Relaxed point defects in InGa3N4 (Pmc21)

Each is one defect in a periodic cell, named by the atoms that it adds and removes. Nearby atoms may have rearranged, and its site needn't be the most stable one. Unless it was free, the lattice is the bulk crystal's, which may come from another functional.

One interstitial In atom (Ga36In13N48, charge +3), loosely relaxed in r2SCAN:
97
Lattice="0 0 -10.6359 9.7755 0 -5.318 0 -11.3755 0" pbc="T T T"
N 8.19 -6.621 -14.037
N 6.525 -3.969 -13.974
N 8.158 -0.812 -13.99
N 6.526 -9.367 -13.682
Ga 6.525 -7.358 -13.446
Ga 8.189 -10.42 -13.3
Ga 8.176 -4.796 -13.315
In 6.524 -1.945 -13.286
N 6.523 -7.097 -11.451
N 1.653 -10.565 -11.351
N 4.933 -10.606 -11.317
N 8.114 -10.607 -11.318
N 3.282 -7.408 -11.333
N 9.768 -7.408 -11.334
N 1.617 -4.738 -11.345
N 4.868 -4.65 -11.336
N 8.184 -4.65 -11.339
In 6.523 -9.086 -11.23
N 3.123 -2.017 -11.209
N 6.527 -1.919 -11.101
Ga 1.629 -6.563 -10.654
Ga 4.669 -1.155 -10.723
Ga 8.382 -1.156 -10.724
In 0.039 -9.422 -10.592
In 3.273 -9.432 -10.601
Ga 4.843 -6.469 -10.64
Ga 8.205 -6.469 -10.645
Ga 3.212 -3.879 -10.642
Ga 6.527 -3.852 -10.641
Ga 1.581 -0.958 -10.628
In 6.525 -11.166 -9.744
N 1.635 -6.664 -8.68
N 4.89 -6.667 -8.681
N 8.16 -6.666 -8.685
N 0.023 -3.974 -8.699
N 3.268 -3.961 -8.684
N 6.525 -4.004 -8.691
N 1.671 -0.775 -8.717
N 4.914 -0.796 -8.715
N 8.133 -0.798 -8.713
N 6.526 -9.451 -8.474
N 3.238 -9.404 -8.459
N 0 -9.414 -8.445
In 0.052 -1.954 -8.052
Ga 0.01 -7.516 -7.98
Ga 3.253 -7.516 -7.978
Ga 6.527 -7.525 -8.013
Ga 1.641 -4.832 -8
Ga 4.888 -4.834 -7.993
Ga 8.165 -4.832 -7.997
Ga 1.623 -10.387 -7.942
In 6.523 -2.069 -7.863
In 3.245 -1.951 -7.949
Ga 4.785 -10.326 -7.821
Ga 8.267 -10.327 -7.824
N 1.621 -10.566 -6.032
N 4.888 -10.571 -5.956
N 8.162 -10.57 -5.958
N 3.263 -7.418 -6.024
N 6.525 -7.418 -6.033
N 1.661 -4.74 -6.028
N 4.906 -4.709 -6.028
N 8.149 -4.709 -6.03
N 0.154 -2.017 -5.892
N 3.298 -1.959 -5.813
N 6.525 -1.967 -5.764
N 9.753 -1.956 -5.814
Ga 4.881 -6.547 -5.37
Ga 8.172 -6.548 -5.374
In -0.001 -9.433 -5.285
In 3.235 -9.421 -5.274
In 6.525 -9.419 -5.266
Ga 1.647 -6.565 -5.335
Ga 0.067 -3.88 -5.328
Ga 3.276 -3.865 -5.338
Ga 6.528 -3.875 -5.295
Ga 1.696 -0.959 -5.308
Ga 4.903 -0.993 -5.271
Ga 8.145 -0.992 -5.273
N 1.64 -6.664 -3.361
N 4.859 -6.62 -3.398
N 0.009 -3.961 -3.369
N 3.252 -3.974 -3.382
N 1.601 -0.774 -3.398
N 4.888 -0.813 -3.353
N 0.037 -9.403 -3.144
N 3.276 -9.413 -3.127
Ga 4.863 -10.421 -2.664
Ga 0.023 -7.515 -2.662
Ga 3.267 -7.516 -2.66
Ga 1.638 -4.831 -2.682
Ga 4.876 -4.795 -2.675
In 3.219 -1.955 -2.734
Ga 1.653 -10.385 -2.625
In 0.027 -1.952 -2.633
N 0.013 -7.418 -0.709
Ga 0.001 -3.862 -0.018

One interstitial In atom (Ga36In13N48, charge +1), loosely relaxed in r2SCAN:
97
Lattice="0 0 -10.6359 9.7755 0 -5.318 0 -11.3755 0" pbc="T T T"
N 8.205 -6.617 -14.053
N 6.525 -3.978 -13.984
N 8.156 -0.828 -13.994
N 6.527 -9.361 -13.692
Ga 6.524 -7.341 -13.483
Ga 8.184 -10.43 -13.303
Ga 8.176 -4.798 -13.314
In 6.524 -1.953 -13.272
N 6.524 -6.979 -11.53
N 8.146 -10.667 -11.351
N 4.904 -10.663 -11.347
N 1.655 -10.563 -11.343
In 6.528 -8.998 -11.257
N 3.275 -7.405 -11.336
N 9.773 -7.406 -11.339
N 1.609 -4.743 -11.344
N 4.848 -4.639 -11.336
N 8.198 -4.639 -11.34
N 3.114 -2.025 -11.188
N 6.524 -1.948 -11.099
Ga 1.627 -6.569 -10.659
Ga 4.847 -6.466 -10.657
Ga 8.201 -6.466 -10.661
Ga 4.687 -1.166 -10.722
Ga 8.363 -1.169 -10.721
In 0.049 -9.417 -10.582
In 3.306 -9.446 -10.606
In 9.74 -9.447 -10.608
Ga 3.202 -3.878 -10.638
Ga 6.524 -3.863 -10.647
Ga 1.583 -0.957 -10.621
In 6.526 -11.04 -9.769
N 1.639 -6.666 -8.684
N 4.896 -6.669 -8.69
N 8.157 -6.668 -8.694
N 0.026 -3.972 -8.698
N 3.267 -3.965 -8.68
N 6.525 -4.008 -8.693
N 1.668 -0.776 -8.707
N 4.932 -0.781 -8.724
N 8.118 -0.784 -8.722
N 3.245 -9.412 -8.454
N 0.002 -9.413 -8.44
N 6.528 -9.478 -8.299
Ga 0.011 -7.518 -7.981
Ga 3.258 -7.523 -7.987
Ga 6.528 -7.541 -8.01
Ga 1.641 -4.833 -7.999
Ga 4.89 -4.834 -7.998
Ga 8.162 -4.834 -8.001
In 0.05 -1.95 -8.026
In 3.261 -1.942 -7.957
Ga 1.623 -10.385 -7.935
In 6.524 -2.049 -7.892
Ga 4.783 -10.344 -7.791
Ga 8.271 -10.344 -7.786
N 1.618 -10.562 -6.025
N 3.264 -7.418 -6.035
N 6.525 -7.402 -6.027
N 1.666 -4.748 -6.027
N 4.901 -4.707 -6.032
N 8.15 -4.706 -6.034
N 4.868 -10.586 -5.926
N 8.181 -10.584 -5.921
N 0.16 -2.028 -5.87
N 3.293 -1.962 -5.815
N 6.522 -1.972 -5.779
N 9.754 -1.959 -5.814
Ga 4.877 -6.545 -5.379
Ga 8.175 -6.545 -5.382
In 3.226 -9.419 -5.264
In 6.524 -9.424 -5.287
Ga 1.648 -6.571 -5.338
Ga 0.075 -3.882 -5.324
Ga 3.275 -3.861 -5.338
Ga 6.526 -3.872 -5.305
Ga 1.694 -0.957 -5.304
Ga 4.902 -1.008 -5.266
Ga 8.143 -1.007 -5.268
N 1.639 -6.666 -3.364
N 4.845 -6.616 -3.416
N 0.01 -3.966 -3.366
N 3.251 -3.972 -3.381
N 1.607 -0.775 -3.391
N 4.893 -0.826 -3.357
N 0.034 -9.411 -3.138
N 3.276 -9.413 -3.122
Ga 4.868 -10.429 -2.663
Ga 0.018 -7.522 -2.671
Ga 3.266 -7.519 -2.661
Ga 1.636 -4.832 -2.68
Ga 4.875 -4.797 -2.674
In 3.223 -1.951 -2.708
Ga 1.653 -10.384 -2.618
In 0.016 -1.944 -2.638
N 0.011 -7.417 -0.719
Ga 0.001 -3.858 -0.018

One interstitial In atom (Ga36In13N48, charge +2, atomic moments summing to 0.7 μB), loosely relaxed in r2SCAN:
97
Lattice="0 0 -10.6359 9.7755 0 -5.318 0 -11.3755 0" pbc="T T T"
N 8.202 -6.617 -14.045
N 6.525 -3.979 -13.982
N 8.159 -0.831 -13.992
N 6.525 -9.366 -13.693
Ga 6.525 -7.331 -13.479
Ga 8.197 -10.436 -13.319
Ga 8.179 -4.794 -13.315
In 6.524 -1.956 -13.279
N 6.523 -7.067 -11.482
In 6.525 -9.08 -11.356
N 1.659 -10.566 -11.346
N 4.924 -10.627 -11.337
N 8.124 -10.63 -11.34
N 3.28 -7.409 -11.332
N 9.769 -7.41 -11.334
N 1.616 -4.738 -11.345
N 4.861 -4.653 -11.336
N 8.188 -4.653 -11.34
N 3.134 -2.015 -11.193
N 6.524 -1.941 -11.104
Ga 1.631 -6.563 -10.655
Ga 4.7 -1.158 -10.72
Ga 8.347 -1.16 -10.72
In 0.053 -9.417 -10.585
In 3.291 -9.44 -10.599
In 9.756 -9.441 -10.602
Ga 4.848 -6.476 -10.645
Ga 8.199 -6.476 -10.65
Ga 3.212 -3.878 -10.64
Ga 6.525 -3.861 -10.645
Ga 1.588 -0.959 -10.623
In 6.526 -11.053 -9.733
N 1.638 -6.666 -8.68
N 4.894 -6.668 -8.683
N 8.158 -6.668 -8.687
N 0.027 -3.973 -8.7
N 3.269 -3.963 -8.683
N 6.525 -4.004 -8.693
N 1.67 -0.776 -8.711
N 4.928 -0.78 -8.72
N 8.12 -0.781 -8.718
N 3.244 -9.408 -8.453
N 0.004 -9.413 -8.442
N 6.527 -9.462 -8.336
Ga 0.013 -7.517 -7.978
Ga 3.256 -7.518 -7.98
Ga 6.528 -7.531 -8.008
Ga 1.643 -4.831 -8
Ga 4.89 -4.833 -7.996
Ga 8.163 -4.832 -8
In 0.057 -1.955 -8.033
In 3.259 -1.945 -7.957
Ga 1.625 -10.387 -7.936
In 6.525 -2.052 -7.884
Ga 4.78 -10.336 -7.79
Ga 8.275 -10.335 -7.788
N 1.615 -10.566 -6.028
N 3.261 -7.416 -6.028
N 6.526 -7.405 -6.023
N 1.66 -4.742 -6.028
N 4.901 -4.707 -6.031
N 8.151 -4.706 -6.033
N 4.871 -10.58 -5.926
N 8.178 -10.578 -5.925
N 0.14 -2.016 -5.875
N 3.291 -1.961 -5.817
N 6.524 -1.969 -5.774
N 9.759 -1.958 -5.817
Ga 4.877 -6.543 -5.375
Ga 8.177 -6.543 -5.379
In 3.222 -9.418 -5.267
In 6.524 -9.42 -5.288
Ga 1.645 -6.565 -5.336
Ga 0.065 -3.879 -5.326
Ga 3.273 -3.862 -5.34
Ga 6.527 -3.874 -5.304
Ga 1.688 -0.96 -5.306
Ga 4.899 -1.006 -5.267
Ga 8.147 -1.005 -5.27
N 1.64 -6.665 -3.362
N 4.849 -6.615 -3.407
N 0.008 -3.963 -3.368
N 3.25 -3.972 -3.382
N 1.604 -0.774 -3.394
N 4.889 -0.828 -3.354
N 0.034 -9.407 -3.137
N 3.272 -9.411 -3.125
Ga 4.852 -10.434 -2.678
Ga 0.021 -7.517 -2.665
Ga 3.265 -7.516 -2.658
Ga 1.635 -4.83 -2.682
Ga 4.872 -4.792 -2.675
In 3.216 -1.955 -2.716
Ga 1.652 -10.385 -2.62
In 0.017 -1.945 -2.64
N 0.015 -7.416 -0.712
Ga 0.003 -3.859 -0.02

N in place of one Ga atom (Ga35In12N49, charge +2), loosely relaxed in r2SCAN:
96
Lattice="0 0 -10.6359 9.7755 0 -5.318 0 -11.3755 0" pbc="T T T"
N 8.161 -0.812 -14.082
N 8.152 -6.679 -13.994
N 6.498 -3.963 -13.999
N 9.749 -3.941 -14.032
N 6.537 -9.413 -13.807
Ga 4.92 -10.374 -13.261
Ga 8.156 -10.422 -13.315
Ga 6.517 -7.524 -13.296
Ga 8.138 -4.828 -13.328
In 6.554 -1.935 -13.284
In 9.748 -1.938 -13.181
N 1.646 -10.625 -11.462
N 4.892 -10.59 -11.35
N 8.165 -10.613 -11.4
N 8.095 -4.797 -11.35
N 3.239 -7.429 -11.325
N 6.49 -7.439 -11.336
N 1.614 -4.724 -11.322
N 4.851 -4.727 -11.324
N 3.223 -1.962 -11.179
N 6.445 -1.98 -11.138
N 9.632 -2.045 -11.093
Ga 1.607 -6.561 -10.651
Ga 8.127 -6.61 -10.651
Ga 9.692 -3.879 -10.675
Ga 1.587 -1.017 -10.677
Ga 8.103 -1.025 -10.659
In 0.038 -9.468 -10.63
In 3.257 -9.465 -10.638
In 6.541 -9.465 -10.642
Ga 4.874 -6.566 -10.648
Ga 6.497 -3.875 -10.65
Ga 3.234 -3.844 -10.637
Ga 4.849 -0.997 -10.618
N 1.576 -0.832 -8.756
N 1.615 -6.651 -8.675
N 8.141 -6.667 -8.672
N 4.864 -6.639 -8.665
N 6.503 -3.97 -8.678
N 9.767 -4.007 -8.699
N 4.858 -0.799 -8.683
N 8.147 -0.76 -8.73
N 3.229 -3.914 -8.647
N 6.527 -9.404 -8.486
N 0.061 -9.457 -8.426
N 3.247 -9.434 -8.443
Ga 1.672 -10.479 -8.016
Ga 4.916 -10.381 -7.98
Ga 8.153 -10.377 -7.962
Ga 0.006 -7.539 -7.979
Ga 3.239 -7.512 -8.002
Ga 6.5 -7.51 -7.991
Ga 9.769 -7.525 -7.991
Ga 1.588 -4.804 -8.017
Ga 4.859 -4.791 -7.993
Ga 8.127 -4.826 -7.989
In 3.201 -1.882 -7.954
In 6.524 -1.933 -8.01
N 4.917 -10.523 -6.057
N 8.161 -10.558 -6.049
N 0.014 -7.486 -6.009
N 3.236 -7.378 -6.034
N 6.485 -7.36 -6.027
N 9.762 -7.435 -6.021
N 1.583 -4.714 -6.029
N 8.115 -4.71 -6.013
N 4.81 -4.627 -6.004
N 1.808 -10.932 -5.878
N 6.49 -1.945 -5.851
N 3.014 -1.617 -5.678
Ga 9.755 -3.823 -5.366
Ga 8.177 -0.988 -5.364
In 0.013 -9.542 -5.328
In 6.569 -9.385 -5.318
In 3.365 -9.347 -5.306
Ga 1.599 -6.558 -5.326
Ga 4.869 -6.504 -5.329
Ga 8.142 -6.55 -5.334
Ga 3.145 -3.868 -5.267
Ga 6.494 -3.83 -5.321
Ga 5.009 -0.864 -5.266
N 2.167 -0.649 -5.148
N 1.852 -0.682 -3.826
N 1.627 -6.659 -3.351
N 4.882 -6.643 -3.354
N 4.909 -0.776 -3.378
N 3.227 -3.953 -3.345
N 0.014 -9.42 -3.198
N 3.3 -9.389 -3.184
In 0.022 -1.94 -2.912
Ga 1.661 -10.295 -2.711
Ga 1.599 -4.83 -2.653
Ga 4.884 -4.814 -2.661
In 3.315 -1.942 -2.665
Ga 3.26 -7.497 -2.65
N 0.004 -1.956 -0.688

N in place of one Ga atom (Ga35In12N49, charge -2), loosely relaxed in r2SCAN:
96
Lattice="0 0 -10.6359 9.7755 0 -5.318 0 -11.3755 0" pbc="T T T"
N 8.146 -6.677 -13.978
N 6.529 -3.968 -13.982
N 8.148 -0.811 -14.028
N 6.527 -9.451 -13.775
Ga 4.896 -10.444 -13.258
Ga 8.167 -10.431 -13.273
Ga 6.528 -7.563 -13.278
Ga 4.905 -4.823 -13.293
Ga 8.158 -4.818 -13.3
In 6.5 -1.925 -13.263
N 1.628 -10.622 -11.468
N 4.876 -10.617 -11.346
N 8.171 -10.609 -11.348
N 6.502 -7.481 -11.312
N 3.261 -7.425 -11.314
N 9.773 -7.379 -11.341
N 8.085 -4.818 -11.332
N 1.64 -4.735 -11.327
N 4.892 -4.75 -11.311
N 9.429 -2.208 -11.215
N 3.262 -1.991 -11.115
N 6.438 -1.966 -11.113
In 3.244 -9.48 -10.661
Ga 9.733 -3.924 -10.653
Ga 1.634 -1.038 -10.661
In 6.507 -9.516 -10.611
In 9.697 -9.36 -10.597
Ga 1.639 -6.55 -10.632
Ga 4.897 -6.575 -10.632
Ga 8.111 -6.59 -10.634
Ga 6.522 -3.85 -10.64
Ga 3.267 -3.846 -10.63
Ga 8.127 -1.052 -10.602
Ga 4.837 -1.029 -10.591
N 1.642 -6.673 -8.659
N 4.904 -6.673 -8.656
N 8.127 -6.664 -8.653
N 0.011 -3.982 -8.691
N 3.265 -3.978 -8.665
N 6.52 -3.964 -8.667
N 1.63 -0.785 -8.723
N 4.899 -0.809 -8.675
N 8.228 -0.834 -8.671
N 0.01 -9.419 -8.489
N 3.278 -9.416 -8.496
N 6.527 -9.444 -8.46
N 9.728 -9.342 -8.455
Ga 1.65 -10.391 -8.015
Ga 6.524 -7.555 -7.96
Ga 0.007 -7.53 -7.987
Ga 3.273 -7.532 -7.978
Ga 9.764 -7.483 -7.951
Ga 1.637 -4.815 -7.986
Ga 4.893 -4.816 -7.976
Ga 8.146 -4.81 -7.983
Ga 4.895 -10.422 -7.947
Ga 8.163 -10.431 -7.949
In 0.025 -1.925 -7.89
In 3.238 -1.921 -7.879
In 6.559 -1.925 -7.948
N 1.673 -10.373 -6.061
N 4.902 -10.604 -6.026
N 8.171 -10.603 -6.036
N 6.539 -7.456 -5.995
N 3.284 -7.397 -6.012
N 4.936 -4.767 -6.004
N 1.639 -4.743 -6.011
N 8.155 -4.739 -6.002
N 3.429 -2.065 -5.819
N 6.576 -1.967 -5.799
N 1.35 -0.227 -5.477
In 6.549 -9.496 -5.29
In 3.362 -9.393 -5.267
Ga 4.925 -6.563 -5.316
Ga 8.152 -6.563 -5.313
Ga 1.646 -6.549 -5.321
Ga 3.289 -3.854 -5.311
Ga 6.531 -3.845 -5.313
Ga 4.894 -1.042 -5.286
Ga 8.204 -1.024 -5.31
N 1.187 -0.249 -4.225
N 0 -4.04 -3.37
N 3.296 -4.032 -3.353
N 4.822 -0.834 -3.358
N 1.64 -6.681 -3.341
N 4.919 -6.681 -3.336
N 3.31 -9.386 -3.137
In 0.275 -1.921 -2.858
Ga 1.628 -10.307 -2.756
Ga 1.651 -4.818 -2.676
In 3.038 -1.901 -2.743
Ga 3.28 -7.506 -2.64
N 0.011 -7.413 -0.672
N 0.016 -1.976 -0.563
In 0.027 -9.472 -0.019
Ga 0.012 -3.835 -0.021

N in place of one Ga atom (Ga35In12N49, charge +3, atomic moments summing to 0.7 μB), loosely relaxed in r2SCAN:
96
Lattice="0 0 -10.6359 9.7755 0 -5.318 0 -11.3755 0" pbc="T T T"
N 8.134 -0.801 -14.072
N 8.156 -6.678 -13.993
N 6.506 -3.965 -13.998
N 9.759 -3.963 -14.023
N 6.532 -9.412 -13.806
Ga 4.912 -10.369 -13.266
Ga 8.151 -10.407 -13.312
Ga 6.52 -7.521 -13.301
Ga 8.139 -4.834 -13.33
In 6.525 -1.939 -13.295
In 9.752 -1.94 -13.331
N 1.642 -10.627 -11.465
N 4.897 -10.583 -11.355
N 8.17 -10.592 -11.393
N 3.25 -7.43 -11.328
N 6.507 -7.415 -11.34
N 8.116 -4.761 -11.346
N 1.622 -4.725 -11.319
N 4.859 -4.723 -11.323
N 9.475 -2.125 -11.22
N 3.232 -1.961 -11.18
N 6.465 -1.977 -11.141
Ga 1.604 -1.007 -10.677
In 0.036 -9.466 -10.629
In 3.255 -9.463 -10.641
In 6.53 -9.438 -10.646
Ga 1.62 -6.566 -10.648
Ga 4.88 -6.562 -10.647
Ga 8.14 -6.602 -10.645
Ga 6.493 -3.873 -10.644
Ga 9.737 -3.945 -10.634
Ga 3.241 -3.845 -10.636
Ga 4.852 -0.987 -10.624
Ga 8.046 -0.96 -10.625
N 1.599 -0.825 -8.754
N 1.624 -6.654 -8.673
N 8.151 -6.657 -8.672
N 4.872 -6.642 -8.667
N 6.511 -3.966 -8.679
N 4.87 -0.796 -8.692
N 8.17 -0.769 -8.716
N 3.238 -3.916 -8.647
N 6.531 -9.402 -8.491
N 0.059 -9.458 -8.422
N 3.249 -9.436 -8.447
Ga 1.673 -10.469 -8.008
Ga 4.918 -10.377 -7.988
Ga 8.153 -10.366 -7.959
Ga 0.012 -7.536 -7.982
Ga 3.247 -7.515 -8.003
Ga 6.509 -7.508 -7.99
Ga 1.608 -4.815 -8.013
Ga 4.869 -4.797 -7.994
Ga 8.127 -4.824 -7.984
In 3.223 -1.888 -7.962
In 6.519 -1.935 -8.002
N 4.908 -10.53 -6.064
N 8.157 -10.558 -6.049
N 0.022 -7.464 -6.011
N 3.244 -7.381 -6.036
N 6.495 -7.363 -6.028
N 9.771 -7.434 -6.016
N 1.605 -4.71 -6.023
N 8.124 -4.711 -6.013
N 4.824 -4.634 -6.007
N 1.777 -10.944 -5.886
N 9.772 -1.96 -5.934
N 6.483 -1.947 -5.847
N 2.983 -1.634 -5.688
Ga 9.763 -3.848 -5.355
Ga 8.151 -0.974 -5.354
In 0.013 -9.508 -5.322
In 3.362 -9.353 -5.313
In 6.56 -9.386 -5.319
Ga 1.618 -6.565 -5.32
Ga 8.149 -6.554 -5.333
Ga 4.879 -6.511 -5.329
Ga 3.176 -3.879 -5.262
Ga 6.502 -3.835 -5.321
Ga 4.997 -0.865 -5.271
N 2.122 -0.673 -5.163
N 1.788 -0.715 -3.839
N 4.885 -6.646 -3.356
N 0.007 -3.98 -3.366
N 4.885 -0.774 -3.384
N 1.631 -6.654 -3.348
N 3.239 -3.952 -3.343
N 0.011 -9.414 -3.196
N 3.289 -9.396 -3.192
In 0.002 -1.944 -2.779
Ga 1.651 -10.296 -2.714
Ga 0 -7.521 -2.665
Ga 3.264 -7.5 -2.651
Ga 4.891 -4.818 -2.66
In 3.298 -1.942 -2.67
Ga 1.62 -4.831 -2.645

N in place of one Ga atom (Ga35In12N49, charge +1, atomic moments summing to 0.8 μB), loosely relaxed in r2SCAN:
96
Lattice="0 0 -10.6359 9.7755 0 -5.318 0 -11.3755 0" pbc="T T T"
N 8.168 -0.809 -14.087
N 8.156 -6.677 -13.992
N 6.501 -3.961 -13.999
N 9.75 -3.942 -14.036
N 6.544 -9.405 -13.805
Ga 4.927 -10.368 -13.262
Ga 8.159 -10.42 -13.316
Ga 6.518 -7.521 -13.296
Ga 8.139 -4.826 -13.328
In 6.554 -1.926 -13.292
In 9.75 -1.935 -13.187
N 1.65 -10.626 -11.461
N 8.156 -10.613 -11.402
N 4.892 -10.587 -11.347
N 3.24 -7.429 -11.321
N 6.491 -7.437 -11.334
N 8.094 -4.801 -11.349
N 1.613 -4.723 -11.325
N 4.85 -4.727 -11.324
N 3.223 -1.962 -11.182
N 9.615 -2.053 -11.105
N 6.44 -1.982 -11.143
Ga 1.61 -6.559 -10.65
Ga 6.496 -3.873 -10.651
Ga 9.692 -3.883 -10.675
Ga 1.587 -1.017 -10.676
Ga 8.093 -1.023 -10.66
In 0.046 -9.473 -10.629
In 3.254 -9.469 -10.629
In 6.542 -9.465 -10.639
Ga 4.874 -6.565 -10.645
Ga 8.133 -6.616 -10.65
Ga 3.233 -3.84 -10.639
Ga 4.845 -0.997 -10.617
N 1.58 -0.836 -8.756
N 1.618 -6.654 -8.672
N 8.143 -6.667 -8.669
N 4.866 -6.641 -8.661
N 6.502 -3.97 -8.678
N 9.763 -3.998 -8.699
N 3.229 -3.918 -8.652
N 4.852 -0.801 -8.683
N 8.132 -0.76 -8.734
N 6.529 -9.402 -8.485
N 0.064 -9.459 -8.429
N 3.242 -9.44 -8.439
Ga 1.667 -10.497 -7.963
Ga 4.916 -10.384 -7.971
Ga 8.159 -10.379 -7.965
Ga 0.009 -7.546 -7.975
Ga 3.241 -7.521 -7.992
Ga 6.503 -7.512 -7.985
Ga 9.774 -7.531 -7.993
Ga 1.589 -4.805 -8.014
Ga 4.857 -4.791 -7.989
Ga 8.132 -4.821 -7.991
In 6.524 -1.929 -8.002
In 3.199 -1.887 -7.934
N 8.168 -10.555 -6.051
N 4.936 -10.523 -6.054
N 0.016 -7.497 -6.004
N 3.241 -7.387 -6.027
N 6.486 -7.355 -6.022
N 9.765 -7.435 -6.02
N 1.583 -4.716 -6.028
N 8.116 -4.71 -6.013
N 4.804 -4.621 -6.001
N 1.808 -10.892 -5.89
N 6.49 -1.942 -5.845
N 3.071 -1.642 -5.68
Ga 9.755 -3.812 -5.375
Ga 8.175 -0.989 -5.372
In 0.031 -9.573 -5.332
In 3.345 -9.385 -5.311
In 6.566 -9.389 -5.318
Ga 1.607 -6.559 -5.327
Ga 4.86 -6.502 -5.327
Ga 8.144 -6.549 -5.334
Ga 3.135 -3.806 -5.28
Ga 6.491 -3.826 -5.323
Ga 4.964 -0.88 -5.273
N 2.092 -0.705 -5.174
N 1.818 -0.698 -3.792
N 4.884 -6.634 -3.35
N 4.923 -0.766 -3.373
N 1.63 -6.654 -3.349
N 3.227 -3.936 -3.348
N 0.024 -9.424 -3.198
N 3.311 -9.38 -3.176
In 0.054 -1.906 -2.948
Ga 1.681 -10.322 -2.724
Ga 3.264 -7.5 -2.65
Ga 1.602 -4.819 -2.661
Ga 4.877 -4.802 -2.664
In 3.306 -1.909 -2.676
N 0.004 -1.952 -0.699

N in place of one Ga atom (Ga35In12N49, charge -1, atomic moments summing to 0.7 μB), loosely relaxed in r2SCAN:
96
Lattice="0 0 -10.6359 9.7755 0 -5.318 0 -11.3755 0" pbc="T T T"
N 8.149 -6.68 -13.981
N 6.523 -3.963 -13.999
N 8.15 -0.811 -14.044
N 6.523 -9.443 -13.783
Ga 4.891 -10.419 -13.257
Ga 8.155 -10.428 -13.279
Ga 6.528 -7.553 -13.282
Ga 8.154 -4.818 -13.317
In 6.499 -1.922 -13.287
N 1.629 -10.61 -11.453
N 8.155 -10.605 -11.358
N 4.865 -10.601 -11.347
N 6.503 -7.464 -11.317
N 3.257 -7.427 -11.309
N 8.098 -4.798 -11.346
N 1.635 -4.735 -11.338
N 4.887 -4.742 -11.326
N 9.481 -2.146 -11.191
N 3.244 -1.98 -11.185
N 6.433 -1.966 -11.136
Ga 6.516 -3.851 -10.653
Ga 9.739 -3.902 -10.669
Ga 3.259 -3.845 -10.653
Ga 1.638 -1.025 -10.662
In 0.023 -9.473 -10.62
In 3.239 -9.474 -10.622
In 6.501 -9.498 -10.619
In 9.699 -9.388 -10.602
Ga 1.634 -6.551 -10.635
Ga 4.893 -6.569 -10.636
Ga 8.117 -6.58 -10.642
Ga 4.828 -1.018 -10.618
Ga 8.104 -1.037 -10.627
N 1.634 -6.672 -8.663
N 4.892 -6.677 -8.661
N 8.125 -6.655 -8.66
N 0.004 -3.974 -8.707
N 3.263 -3.973 -8.687
N 6.516 -3.961 -8.681
N 1.627 -0.812 -8.725
N 4.879 -0.808 -8.7
N 8.201 -0.806 -8.696
N 6.516 -9.436 -8.467
N 9.721 -9.337 -8.465
N 0.024 -9.438 -8.447
N 3.246 -9.434 -8.449
Ga 1.638 -10.449 -7.953
Ga 4.888 -10.422 -7.953
Ga 0.009 -7.534 -7.978
Ga 3.26 -7.532 -7.972
Ga 6.517 -7.547 -7.964
Ga 9.756 -7.476 -7.953
Ga 1.633 -4.814 -8.002
Ga 4.889 -4.82 -7.99
Ga 8.138 -4.808 -7.991
In 6.534 -1.922 -7.97
Ga 8.151 -10.409 -7.947
In 0.01 -1.936 -7.9
In 3.239 -1.934 -7.88
N 4.891 -10.6 -6.034
N 8.173 -10.594 -6.038
N 6.537 -7.452 -5.999
N 0 -7.399 -6.015
N 3.27 -7.404 -6.009
N 4.933 -4.777 -6.019
N 1.632 -4.74 -6.027
N 8.155 -4.735 -6.014
N 1.641 -10.535 -5.936
N 3.466 -2.085 -5.825
N 6.587 -1.964 -5.82
In 6.54 -9.49 -5.299
In 3.339 -9.401 -5.277
Ga 4.922 -6.57 -5.321
Ga 8.152 -6.563 -5.318
Ga 1.636 -6.548 -5.321
Ga 3.29 -3.876 -5.34
Ga 6.527 -3.846 -5.332
Ga 4.915 -1.033 -5.306
Ga 8.206 -1.017 -5.326
N 1.502 -0.365 -5.254
N 1.427 -0.307 -3.969
N 0.002 -4.02 -3.379
N 3.28 -4.033 -3.375
N 4.826 -0.807 -3.377
N 1.633 -6.674 -3.341
N 4.917 -6.668 -3.341
N 3.309 -9.359 -3.143
In 0.165 -1.929 -2.845
In 3.108 -1.934 -2.799
Ga 1.625 -10.199 -2.695
Ga 1.642 -4.822 -2.68
Ga 4.906 -4.82 -2.669
Ga 3.283 -7.487 -2.637
N 0.009 -7.423 -0.671
N 0.033 -1.966 -0.605
Ga 0.012 -3.837 -0.036
